Relaxed structures: Bi2InSe4Cl

One point defect at a time was put into Bi2InSe4Cl: Se vacancy (next to 2 Bi and 1 In); Se vacancy (next to 1 Bi and 2 In); Bi vacancy. The perfect cell has 24 atoms. Its lattice was held, and the atoms relaxed.

A neutral Se vacancy (next to 2 Bi and 1 In) in Bi2InSe4Cl (C2/m), 24-atom cell, relaxed in PBEsol (VASP):
23
Lattice="-4.4426 0 7.5444 6.3678 -6.0603 0.5447 6.3678 6.0603 0.5447" pbc="T T T"
In 6.365 -2.047 0.599
In 6.365 2.047 0.599
Se 4.489 -4.066 0.824
Se 4.489 4.066 0.824
Se 4.503 0 0.945
Bi 2.542 -1.659 2.482
Bi 2.542 1.659 2.482
Bi 8.921 0 2.942
Se 7.053 -2.131 3.175
Se 7.053 2.131 3.175
Cl 4.321 -4.205 4.362
Cl 4.192 0 4.37
Cl 4.321 4.205 4.362
Se 1.277 -1.952 5.496
Se 1.277 1.952 5.496
Bi -0.819 0 5.75
Se 7.626 0 5.834
Bi 5.748 -2.077 6.086
Bi 5.748 2.077 6.086
Se 3.755 -4.13 7.85
Se 3.75 0 7.771
Se 3.755 4.13 7.85
In 8.184 0 8.403

A neutral Se vacancy (next to 2 Bi and 1 In) in Bi2InSe4Cl (C2/m), 24-atom cell, relaxed in r2SCAN (our DFT code) (doubtful: it relaxed to a cell whose proportions differ from the given one's by over 8%):
23
Lattice="-5.1011 0 8.216 6.6035 -6.0634 0.1761 6.6035 6.0634 0.1761" pbc="T T T"
In 6.641 -2.068 0.245
In 6.641 2.068 0.245
Se 4.813 -4.133 0.636
Se 4.813 4.133 0.636
Se 4.724 0 0.727
Bi 2.71 -1.644 2.154
Bi 2.71 1.644 2.154
Bi 9.241 0 2.411
Se 7.431 -2.133 2.757
Se 7.431 2.133 2.757
Cl 4.191 -4.17 4.362
Cl 3.936 0 4.407
Cl 4.191 4.17 4.362
Se 7.215 0 5.694
Se 0.742 -2.006 5.889
Se 0.742 2.006 5.889
Bi -1.263 0 6.165
Bi 5.42 -2.067 6.359
Bi 5.42 2.067 6.359
Se 3.378 -4.135 7.913
Se 3.378 4.135 7.913
Se 3.36 0 7.961
In 8.045 0 8.181

A neutral Se vacancy (next to 1 Bi and 2 In) in Bi2InSe4Cl (C2/m), 24-atom cell, relaxed in PBEsol (VASP):
23
Lattice="-4.4426 0 7.5444 6.3678 -6.0603 0.5447 6.3678 6.0603 0.5447" pbc="T T T"
Se 4.535 -4.086 0.897
Se 4.535 4.086 0.897
Se 0.507 0 2.568
Bi 2.411 -2.072 2.789
Bi 8.879 0 2.841
Bi 2.411 2.072 2.789
Se 6.881 -1.966 3.173
Se 6.881 1.966 3.173
Cl 4.122 0 4.022
Cl 4.071 -4.015 4.315
Cl 4.071 4.015 4.315
Bi -0.838 0 5.237
Se 1.228 -1.933 5.519
Se 1.228 1.933 5.519
Se 7.679 0 5.938
Bi 5.728 -2.009 6.308
Bi 5.728 2.009 6.308
Se -2.262 -1.816 7.316
Se -2.262 1.816 7.316
In -4.362 0 7.421
Se 3.672 0 7.675
In 2.208 -2.345 8.046
In 2.208 2.345 8.046

A neutral Se vacancy (next to 1 Bi and 2 In) in Bi2InSe4Cl (C2/m), 24-atom cell, relaxed in r2SCAN (our DFT code) (doubtful: it relaxed to a cell whose proportions differ from the given one's by over 8%):
23
Lattice="-5.1011 0 8.216 6.6035 -6.0634 0.1761 6.6035 6.0634 0.1761" pbc="T T T"
Se 4.855 -4.062 0.594
Se 4.855 4.062 0.594
Bi 9.173 0 2.332
Se 7.118 -1.837 2.689
Se 0.344 0 2.655
Se 7.118 1.837 2.689
Bi 2.235 -2.025 2.806
Bi 2.235 2.025 2.806
Cl 3.953 0 4.137
Cl 3.948 -4.05 4.288
Cl 3.948 4.05 4.288
Bi -1.006 0 5.565
Se 0.875 -2.069 5.737
Se 0.875 2.069 5.737
Se 7.37 0 5.866
Bi 5.503 -2.027 6.402
Bi 5.503 2.027 6.402
Se 3.352 0 7.844
Se -2.901 -1.854 7.98
Se -2.901 1.854 7.98
In -4.96 0 8.074
In 1.845 -2.335 8.262
In 1.845 2.335 8.262

A neutral Bi vacancy in Bi2InSe4Cl (C2/m), 24-atom cell, relaxed in PBEsol (VASP):
23
Lattice="-4.4426 0 7.5444 6.3678 -6.0603 0.5447 6.3678 6.0603 0.5447" pbc="T T T"
In 6.319 -2.02 0.563
Se 4.591 -4.151 0.803
Se 4.591 0.111 0.803
Se 9.857 -2.02 1.163
Bi 2.646 -2.02 2.442
Se 0.622 -0.086 2.555
Bi 2.368 2.066 3.088
Se 6.989 2.106 3.1
Se 6.715 -2.02 3.186
Bi 8.736 -0.046 3.632
Cl 4.06 -4.213 4.214
Cl 4.06 0.173 4.214
Cl 4.142 4.04 4.265
Se 1.361 -2.02 5.438
Bi -0.511 0.081 5.633
Se 1.177 2.275 5.59
Se 7.545 -0.255 6.135
Bi 5.857 1.939 6.177
In -3.995 0.312 7.437
Se 4.132 -3.725 7.489
Se 4.132 -0.316 7.489
Se 3.834 4.04 7.775
In 2.372 1.708 7.982

A neutral Bi vacancy in Bi2InSe4Cl (C2/m), 24-atom cell, relaxed in r2SCAN (our DFT code):
23
Lattice="-5.1011 0 8.216 6.6035 -6.0634 0.1761 6.6035 6.0634 0.1761" pbc="T T T"
Se 5.008 -4.139 0.306
Se 5.008 0.096 0.306
Se 10.208 -2.021 0.705
Se 0.328 -0.041 2.605
Se 6.828 -2.021 2.729
Bi 2.274 -2.021 2.75
Se 6.932 2.063 2.781
Bi 2.114 2.059 3.215
Bi 8.717 -0.038 3.391
Cl 3.957 -4.109 4.075
Cl 3.957 0.067 4.075
Cl 3.894 4.042 4.425
Se 0.985 -2.021 5.576
Se 0.991 2.179 5.728
Se 7.594 -0.158 5.904
Bi -0.804 0.156 5.876
Bi 5.799 1.865 6.052
Se 3.838 -3.799 7.79
Se 3.838 -0.243 7.79
In -4.56 0.265 8.129
Se 3.465 4.042 8.192
In 1.653 -2.021 8.258
In 2.044 1.756 8.305
